Relaxed structures: amorphous Si91Sr9 oxynitride with 67% N

A learned potential made each cell by melting and quenching, and DFT then relaxed it at 0 K.

A cell of the glass, with its volume free (N40O20Si38Sr4), relaxed in r2SCAN+rVV10:
102
Lattice="10.9979 0 0 0 10.9979 0 0 0 10.9979" pbc="T T T"
Si 3.291 4.431 0.081
O 1.399 10.171 0.223
O 2.276 3.218 0.51
N 6.779 6.487 0.642
O 3.894 9.745 0.79
Sr 10.913 5.029 0.936
Si 7.928 7.78 0.929
Si 6.265 3.586 0.976
Si 3.585 7.13 1.219
Si 5.277 0.619 1.334
O 3.759 1.262 1.342
O 6.215 1.989 1.436
O 2.209 7.96 1.394
Si 2.369 9.615 1.433
N 3.167 5.508 1.454
Si 2.605 2.285 1.777
N 8.929 6.763 1.925
O 7.199 8.901 1.872
Si 7.574 5.673 2.021
N 7.791 4.013 2.142
O 4.769 7.853 2.093
Sr 9.016 10.825 2.068
O 1.275 1.537 2.339
O 5.385 4.256 2.277
Si 5.739 9.061 2.742
N 5.592 10.73 2.74
Si 3.955 4.824 2.836
N 3.053 3.362 3.018
N 2.095 10.022 2.992
O 10.128 3.89 3.214
N 0.428 6.334 3.219
Si 9.904 7.186 3.389
Si 8.603 3.299 3.482
Si 1.43 0.419 3.575
O 6.964 6.06 3.602
N 9.676 8.819 3.614
N 8.568 1.643 3.75
N 4.156 5.932 4.076
N 10.877 0.2 4.235
Sr 5.9 1.778 4.204
Si 10.879 5.043 4.155
Sr 2.175 7.813 4.247
N 5.682 8.356 4.356
Si 2.411 3.028 4.518
Si 5.593 6.625 4.5
N 2.455 1.273 4.739
N 9.462 6.05 4.719
Si 10.242 9.673 4.941
Si 9.673 1.142 4.981
N 1.021 3.963 4.97
N 7.967 3.868 5.139
Si 7.889 5.554 5.06
O 3.636 3.531 5.464
O 3.844 9.907 5.63
Si 5.321 9.209 5.777
N 0.369 8.845 5.882
N 9.084 10.732 5.894
N 6.574 6.198 5.951
O 6.377 10.402 5.985
Si 3.151 0.344 6.058
N 10.06 2.388 6.168
Si 0.47 3.416 6.506
N 7.228 1.726 6.648
Si 8.478 2.979 6.613
Si 7.664 0.006 6.792
N 4.317 1.358 6.827
O 1.857 10.919 6.942
Si 3.522 2.939 6.961
O 5.34 8.17 7.04
Si 0.87 9.659 7.196
N 1.911 2.919 7.464
N 0.165 4.726 7.542
Si 6.331 6.906 7.484
Si 5.728 2.099 7.559
N 4.879 3.614 7.718
N 7.792 7.648 8.156
N 8.632 3.587 8.267
N 7.433 10.497 8.497
Si 1.435 4.019 8.763
N 5.684 6.003 8.834
N 0.563 9.375 8.769
Si 10.086 4.475 8.851
N 6.353 2.014 9.095
Si 4.701 4.583 9.094
Si 7.341 8.965 9.216
N 3.407 9.94 9.204
Si 8.951 7.205 9.332
N 2.916 4.73 9.405
Si 7.793 2.832 9.579
N 9.689 5.869 9.732
Si 1.845 9.872 9.67
Si 6.962 0.608 9.761
N 0.204 3.666 9.867
N 5.871 8.563 9.94
O 8.326 1.384 10.342
Si 5.662 6.901 10.329
Si 4.637 9.76 10.301
N 8.562 8.47 10.453
O 7.439 3.846 10.749
O 4.079 7.047 10.684
N 4.946 4.074 10.761
N 5.791 10.979 10.798

A cell of the glass, with its volume free (N40O20Si38Sr4), relaxed in r2SCAN+rVV10:
102
Lattice="10.6667 0 0 0 10.6667 0 0 0 10.6667" pbc="T T T"
Si 1.668 8.059 0.058
O 4.452 0.636 0.177
N 2.06 9.751 0.163
Si 8.803 0.815 0.425
N 1.893 1.612 0.512
N 7.33 10.599 0.65
Si 1.839 3.379 0.67
N 0.16 3.979 0.711
Si 9.243 3.246 0.823
Si 3.025 0.298 0.898
N 8.253 4.624 0.967
O 5.183 3.297 1.089
O 2.499 7.142 1.153
Si 4.067 6.789 1.334
N 9.143 1.815 1.8
O 4.652 8.18 1.938
O 7.395 8.467 2.161
Si 7.096 10.054 2.246
Si 0.374 4.692 2.308
O 4.536 5.604 2.336
N 1.929 3.968 2.426
Si 5.162 4.063 2.438
O 0.566 6.293 2.486
O 3.221 10.469 2.455
Si 8.06 4.818 2.619
O 5.634 10.325 2.942
Si 4.297 9.371 2.983
Si 9.385 1.122 3.297
N 6.647 3.978 3.334
N 9.652 4.343 3.276
N 8.019 0.1 3.544
N 0.179 0.23 3.546
O 4.218 3.235 3.54
N 7.573 6.163 3.542
Si 7.952 7.754 3.519
N 9.611 8.126 3.656
Si 0.325 7.152 3.818
Si 2.692 3.611 3.94
N 1.291 8.506 4.35
O 1.997 2.22 4.424
Si 10.508 9.446 4.364
Sr 5.885 1.809 4.463
N 4.088 8.77 4.594
N 9.667 2.071 4.675
Si 6.705 5.119 4.743
Si 0.649 1.375 4.8
Si 9.569 3.76 4.893
N 7.095 8.523 4.86
O 0.387 6.066 5.045
Si 7.968 9.999 5.126
N 2.927 4.761 5.278
N 5.507 6.317 5.426
Si 2.596 8.515 5.445
Si 5.485 8.062 5.471
N 8.218 4.518 5.617
O 0.316 3.703 5.794
N 9.526 9.761 5.791
Si 1.668 5.703 6.01
O 7.013 0.307 6.071
N 5.787 3.981 6.059
N 0.992 0.677 6.288
Si 4.475 5.111 6.254
N 2.341 7.156 6.467
O 2.402 9.404 6.87
Si 7.268 4.06 6.99
N 5.465 8.553 7.053
Sr 7.971 7.471 7.206
Si 0.917 3.533 7.303
Si 10.476 10.442 7.323
O 1.131 5.159 7.504
Si 2.223 0.868 7.598
Si 7.417 0.875 7.554
N 2.355 2.668 7.611
N 7.646 2.56 7.661
Si 1.695 8.134 7.791
N 9.063 0.592 7.935
N 3.946 5.14 7.956
O 7.602 5.208 8.117
N 0.073 8.784 8.093
N 3.823 0.246 8.182
Si 4.993 9.589 8.21
O 10.309 3.274 8.274
Si 9.12 2.205 8.516
N 0.941 0.544 8.648
Si 3.471 3.544 8.625
N 6.322 0.219 8.732
N 4.86 2.728 8.955
N 2.352 7.386 9.199
Si 4.813 1.15 9.312
Si 3.271 5.92 9.37
N 8.19 8.617 9.42
Sr 9.932 5.642 9.647
O 5.409 8.92 9.724
Si 9.843 8.865 9.772
Si 6.923 9.588 9.92
N 2.622 4.322 10.009
Sr 6.257 4.45 10.047
N 8.783 2.274 10.146
Si 0.96 0.331 10.297
O 4.495 6.301 10.476
N 10.035 10.429 10.622
N 0.031 7.724 10.651

A cell of the glass, with its volume free (N40O19Si38Sr3), relaxed in r2SCAN+rVV10:
100
Lattice="10.4151 0 0 0 10.4151 0 0 0 10.4151" pbc="T T T"
Si 5.448 1.156 0.244
N 7.242 0.838 0.349
Si 9.519 6.177 0.349
N 10.238 7.829 0.513
Si 0.326 0.769 0.564
N 7.775 6.255 0.611
Si 3.743 5.04 0.706
N 5.475 4.644 0.787
Si 6.893 7.719 0.756
O 2.801 3.703 0.912
N 2.684 8.715 0.921
Si 3.257 10.409 0.922
O 5.349 7.418 1.141
N 10.325 5.219 1.35
N 1.915 1.058 1.525
N 4.88 10.216 1.472
Si 7.921 0.137 1.685
N 5.305 2.164 1.708
Si 3.899 7.769 1.73
Si 9.414 8.66 1.7
N 7.736 8.803 1.7
N 9.705 10.375 1.694
N 3.179 6.188 1.883
Si 2.211 2.681 2.114
O 7.738 3.549 2.148
Si 6.069 3.601 2.088
O 0.613 2.971 2.579
Si 5.464 0.817 2.75
Si 0.014 4.547 2.787
N 7.147 0.568 3.141
O 9.608 8.11 3.248
O 3.992 8.359 3.237
N 3.271 2.819 3.439
Sr 1.363 9.522 3.431
Si 2.601 5.91 3.479
O 1.339 4.945 3.713
Si 7.875 3.552 3.836
N 6.037 3.803 3.834
N 4.559 0.396 4.148
N 9.22 4.76 4.134
O 1.947 7.217 4.29
Si 8.287 8.444 4.254
N 6.517 8.457 4.382
Si 4.923 9.132 4.362
Si 4.396 3.804 4.519
N 3.868 5.484 4.499
N 8.687 2.307 4.601
Si 7.89 0.863 4.698
Si 3.417 1.612 4.731
N 1.97 0.815 5.042
N 8.823 9.832 5.159
Sr 0.577 2.903 5.296
N 8.291 7.1 5.306
Si 9.197 5.737 5.559
O 6.697 0.963 5.755
N 3.857 2.83 5.834
Si 4.213 6.572 5.789
Si 6.706 7.454 5.793
N 4.343 8.426 5.809
Si 1.502 7.189 5.879
N 0.911 8.811 5.978
N 5.804 6.036 6.141
N 0.205 6.203 6.449
Si 1.615 10.345 6.391
Si 9.77 9.466 6.57
N 2.841 6.472 6.824
O 8.294 4.967 6.889
N 0.095 0.53 7.118
N 6.165 3.263 7.111
Si 6.433 1.57 7.236
Si 6.505 4.832 7.189
O 6.741 8.222 7.225
Si 4.368 9.376 7.339
N 2.823 10.105 7.538
O 5.342 0.263 7.582
O 10.035 3.263 7.743
O 9.471 8.36 7.768
Si 10.394 7.01 8.049
O 7.867 1.372 8.077
Si 0.023 1.752 8.35
Sr 3.921 3.211 8.317
Si 9.046 4.396 8.414
O 1.692 1.948 8.545
Si 3.074 6.895 8.49
Si 6.071 7.512 8.539
N 4.41 8.008 8.482
N 6.315 5.779 8.676
N 1.5 7.474 8.861
Si 2.428 0.506 8.958
N 9.687 5.836 9.038
O 5.895 2.168 9.408
Si 7.825 1.976 9.633
N 7.948 3.784 9.569
O 3.458 5.63 9.555
O 6.807 8.355 9.689
N 1.151 10.119 9.841
N 3.78 0.782 9.906
N 9.73 1.672 9.895
Si 6.852 5.045 10.171
Si 1.291 8.456 10.258

A cell of the glass, with its volume free (N40O20Si38Sr4), relaxed in r2SCAN+rVV10:
102
Lattice="10.702 0 0 0 10.702 0 0 0 10.702" pbc="T T T"
Sr 3.138 7.874 0.048
O 4.728 5.504 0.087
Si 1.8 4.748 0.166
N 9.205 10.378 0.413
O 2.788 10.555 0.417
N 10.06 2.319 0.546
Sr 7.138 9.158 0.464
Si 6.396 2.218 0.629
N 8.506 4.466 0.591
Si 8.113 6.138 0.645
N 0.247 5.34 0.668
Si 4.145 0.509 1.019
Si 10.026 3.945 1.223
Si 10.624 7.027 1.171
Si 9.066 1.054 1.29
Si 5.5 5.156 1.485
O 2.612 5.379 1.465
N 6.707 6.311 1.526
O 7.427 1.345 1.581
N 5.686 3.471 1.612
O 5.234 10.089 1.633
N 9.033 7.004 1.855
O 1.11 7.601 2.097
O 3.865 1.429 2.311
N 3.725 8.158 2.433
O 10.254 3.579 2.812
O 4.748 5.66 2.839
O 9.612 0.992 2.855
Si 4.678 2.732 2.901
Si 5.06 9.016 2.933
Si 3.192 5.29 2.956
Si 7.521 6.845 2.982
Si 2.255 8.113 3.172
N 6.717 8.362 3.32
N 3.309 3.689 3.428
Si 10.373 2.166 3.693
O 2.394 6.391 3.986
N 1.315 1.68 4.12
O 5.596 2.349 4.094
N 1.591 9.269 4.093
N 7.81 5.979 4.363
N 5.032 9.67 4.511
Si 2.364 3.001 4.629
Si 1.327 0.01 4.881
Sr 9.899 8.255 4.873
Si 6.434 8.649 5.089
N 9.621 2.415 5.234
N 1.319 4.3 5.162
Sr 6.949 1.179 5.336
Si 1.944 5.854 5.627
Si 6.819 5.8 5.699
N 5.777 7.185 5.76
Si 3.953 9.83 5.839
N 10.588 10.486 5.773
Si 0.067 3.506 5.995
N 7.752 9.251 6.002
N 2.615 0.187 6.05
N 3.336 2.77 6.083
O 5.812 4.463 6.071
O 9.907 4.814 6.326
N 1.022 7.098 6.324
N 3.453 5.585 6.437
Si 10.059 1.188 6.495
N 3.452 8.315 6.506
Si 4.302 4.073 6.683
Si 4.457 6.967 6.778
O 5.245 10.129 6.774
Si 2.395 1.651 7.024
N 0.702 2.231 7.047
Si 1.873 8.303 7.069
N 7.696 5.995 7.238
N 8.639 0.889 7.489
Si 8.259 9.811 7.535
Si 9.191 5.288 7.634
N 5.737 1.456 8.06
O 10.147 6.309 8.431
N 5.077 6.524 8.405
Si 5.368 10.38 8.361
N 4.335 3.794 8.451
O 1.78 9.09 8.474
N 9.525 9.11 8.489
Si 7.337 1.183 8.63
N 3.036 1.312 8.562
O 9.092 3.943 8.568
Si 6.794 6.212 8.674
N 7.031 10.126 8.787
Si 4.489 2.142 9.004
Si 9.561 7.579 9.215
Si 4.166 5.266 9.28
N 4.199 9.687 9.293
O 6.762 4.754 9.425
Si 2.616 10.496 9.351
O 2.556 5.621 9.617
N 0.841 0.33 9.729
Si 8.053 3.815 9.793
N 7.964 7.003 9.807
N 7.476 2.272 9.945
Si 10.303 9.813 10.001
Si 0.782 1.897 10.423
N 10.632 8.059 10.476
N 4.971 1.542 10.616
N 1.856 3.121 10.563

A cell of the glass, with its volume free (N40O20Si38Sr4), relaxed in r2SCAN+rVV10:
102
Lattice="10.8691 0 0 0 10.8691 0 0 0 10.8691" pbc="T T T"
Si 7.535 8.614 0.047
O 1.696 3.835 0.11
O 10.556 5.703 0.233
Si 7.961 6.229 0.207
Sr 5.219 4.189 0.535
N 8.971 7.69 0.511
O 6.754 9.97 0.527
Si 8.186 3.379 0.59
Si 4.844 7.199 0.558
N 6.559 7.254 0.567
O 2.009 10.23 0.621
O 10.107 10.706 0.69
O 6.986 2.192 0.816
N 4.3 8.819 0.778
N 9.667 2.564 0.982
N 7.813 4.885 1.18
N 3.97 6.214 1.586
Si 5.551 9.66 1.707
Si 9.695 0.914 1.851
Sr 1.378 5.787 1.892
N 5.355 0.508 2.137
Si 6.866 1.375 2.207
N 8.193 0.431 2.617
O 0.219 0.948 2.699
Si 4.188 5.535 3.049
N 6.386 8.916 2.978
O 6.901 2.639 3.223
Sr 7.889 6.575 3.242
O 0.855 7.675 3.26
N 5.724 5.062 3.373
Si 4.702 0.791 3.714
N 2.888 4.763 3.667
Si 7.191 10.131 3.798
O 3.406 10.742 3.941
N 4.369 2.464 3.974
Si 5.819 3.527 4.015
N 10.747 5.306 4.1
Si 0.581 1.1 4.27
Si 2.928 3.306 4.437
Si 0.46 6.829 4.537
N 1.314 2.641 4.552
N 5.986 0.295 4.725
O 9.971 1.11 4.872
N 8.355 9.721 4.922
O 1.21 10.642 4.99
Si 0.052 3.981 5.068
O 9.369 3.407 5.156
O 10.142 7.638 5.436
Si 2.749 10.369 5.391
N 6.504 3.711 5.57
N 1.812 6.537 5.616
Si 8.963 0.251 5.72
Si 8.054 3.062 6.017
Si 9.144 8.71 6.067
N 3.532 3.723 6.238
N 3.445 8.988 6.188
N 7.795 1.36 6.289
Si 6.164 0.759 6.396
Si 2.304 5.162 6.549
N 3.23 0.526 6.701
N 0.856 4.197 6.694
Si 2.53 7.627 6.678
Si 5.323 3.721 6.789
N 9.707 10.143 6.918
N 7.948 7.884 6.976
Si 3.454 2.114 7.26
N 5.229 2.06 7.323
O 0.199 1.57 7.376
N 5.789 10.24 7.425
N 8.343 3.761 7.511
N 3.25 6.245 7.549
O 1.367 8.413 7.478
Si 3.958 9.985 7.583
Si 6.636 8.764 7.808
Si 0.78 3.013 7.941
O 5.45 7.647 7.889
Si 10.298 0.294 8.122
N 5.693 4.834 8.067
Si 4.73 6.283 8.38
N 2.415 2.698 8.506
Si 7.377 4.637 8.619
Si 8.566 7.498 8.571
O 9.041 1.146 8.843
Si 8.988 2.792 8.802
N 10.195 7.58 8.94
Si 0.681 8.612 8.89
N 10.542 3.381 9.227
N 7.596 8.814 9.232
N 3.544 9.728 9.163
N 0.36 10.27 9.202
N 7.95 6.057 9.311
Sr 5.821 0.798 9.817
N 7.733 3.393 9.796
O 4.525 6.366 9.995
Si 2.495 2.501 10.249
N 1.402 7.994 10.344
O 4.028 2.295 10.62
Si 10.558 7.207 10.609
Si 2.874 9.156 10.626
N 1.129 1.589 10.71
Si 0.185 3.01 10.839
Si 0.683 10.855 10.791

A cell of the glass, with its volume free (N40O19Si38Sr3), relaxed in r2SCAN+rVV10:
100
Lattice="10.6374 0 0 0 10.6374 0 0 0 10.6374" pbc="T T T"
Si 1.902 6.548 0.006
N 1.985 8.193 0.092
Si 8.612 9.322 0.497
O 4.931 1.628 0.768
O 8.403 5.822 0.906
Si 3.261 8.855 0.924
N 0.897 1.22 0.967
N 6.713 3.929 0.951
Si 5.181 3.167 1.158
Si 9.857 6.534 1.222
N 8.973 2.49 1.44
Si 10.57 2.61 1.357
Si 2.049 4.034 1.399
N 2.531 5.638 1.392
N 9.392 8.131 1.557
O 8.137 10.47 1.574
O 4.054 7.765 1.899
O 2.722 10.017 1.898
O 3.427 3.13 2.11
Si 1.38 0.186 2.224
Si 7.712 3.247 2.163
Sr 6.689 7.358 2.229
N 0.817 3.593 2.493
O 10.53 6.075 2.637
Si 3.476 6.369 2.641
O 6.118 2.579 2.651
O 0.113 9.995 2.761
O 6.086 10.47 3.13
N 4.882 5.646 3.18
Si 9.773 8.755 3.183
Si 7.756 10.468 3.17
N 1.896 1.095 3.55
Si 3.122 2.281 3.608
N 8.217 3.892 3.672
Si 6.021 1.341 3.763
N 8.305 9.109 3.901
N 2.368 6.657 3.969
Si 0.629 6.402 4.05
N 7.744 1.286 4.198
Si 0.782 3.638 4.21
N 4.485 1.576 4.36
N 10.622 7.901 4.445
N 2.435 3.44 4.68
Si 5.507 5.975 4.672
N 7.167 6.365 4.748
Si 8.777 2.59 4.754
N 10.499 2.313 4.854
Si 7.605 4.759 5.018
Si 1.084 1.037 5.065
N 0.259 5.053 5.111
O 4.658 7.262 5.377
Si 3.008 7.379 5.393
O 0.187 10.398 5.435
O 5.826 4.493 5.571
O 2.291 8.839 5.635
Si 0.588 8.859 5.724
Si 4.34 1.197 6.06
N 8.328 3.646 6.105
Sr 7.058 8.67 6.085
N 2.378 1.22 6.241
Si 2.652 2.944 6.36
N 5.795 0.479 6.54
N 4.237 2.715 6.811
Si 0.348 4.643 6.833
O 2.576 6.679 6.784
Si 5.412 3.835 7.108
N 1.953 4.171 7.273
N 0.063 8.501 7.252
O 10.203 3.434 7.694
Si 2.942 5.472 7.799
Si 6.57 1.269 7.904
Si 8.428 3.219 7.856
N 4.623 5.101 7.877
Si 9.845 7.283 7.908
N 8.385 1.383 8.039
N 6.609 3.034 7.972
N 0.031 5.811 8.028
N 8.24 7.291 8.157
O 5.766 8.334 8.485
Sr 2.03 9.582 8.559
O 0.358 1.232 8.913
Si 9.512 0.576 8.985
Si 6.971 7.401 9.204
N 5.882 0.47 9.256
N 8.683 4.252 9.368
Si 10.381 4.734 9.448
N 2.988 5.96 9.432
N 2.926 1.214 9.539
Si 4.638 5.309 9.587
Si 5.838 9.472 9.729
N 9.487 9.867 9.846
N 6.256 5.961 9.879
Si 1.463 1.751 10.056
Si 4.387 0.752 10.169
N 0.955 3.46 10.52
Si 7.516 4.892 10.474
N 7.121 8.586 10.523
O 4.395 4.049 10.61
N 0.198 6.042 10.559
N 4.376 9.667 10.554
